Relaxed surfaces of Ba2PbTiO6 (Pmc21)

Miller indices refer to the conventional cell with roughly a = 8.2 Å, b = 5.9 Å, c = 6.0 Å. A slab's termination, or an adsorbate's site, needn't be the most stable one. Unless it was free, the lattice is the bulk crystal's, which may come from another functional.

A (100) slab (8 Ba, 24 O, 4 Pb and 4 Ti atoms), relaxed in r2SCAN with the first 18 atoms held:
40
Lattice="5.8993 0 0 0 5.95 0 0 0 30.1514" pbc="T T F"
Ti 4.424 0.135 12.034
O 3.001 1.298 12.034
O 5.797 1.355 12.034
Ti 1.475 3.11 12.034
O 0.102 4.33 12.034
O 2.898 4.273 12.034
O 1.474 2.82 13.957
Ba 4.419 2.961 13.983
O 4.426 5.795 13.957
Ba 1.481 5.936 13.983
O 0.276 1.132 16.169
O 3.233 1.695 16.169
Pb 1.474 2.904 16.169
O 5.624 4.107 16.169
O 2.666 4.67 16.169
Pb 4.426 5.879 16.169
Ba 4.419 2.961 18.355
Ba 1.481 5.936 18.355
O 0.279 1.094 7.863
Pb 1.463 2.882 7.929
O 5.62 4.069 7.863
Pb 4.436 5.857 7.929
O 3.152 1.601 8.047
O 2.748 4.576 8.047
O 1.432 2.819 10.111
Ba 4.411 2.963 10.071
O 4.467 5.794 10.111
Ba 1.488 5.938 10.071
O 1.475 2.833 18.395
O 4.425 5.808 18.395
Ti 4.424 0.129 20.367
O 3.003 1.341 20.35
O 5.815 1.375 20.35
Ti 1.475 3.104 20.367
O 0.084 4.35 20.35
O 2.896 4.316 20.35
Ba 1.472 0.082 22.136
Ba 4.427 3.057 22.136
O 1.472 2.796 22.216
O 4.428 5.771 22.216
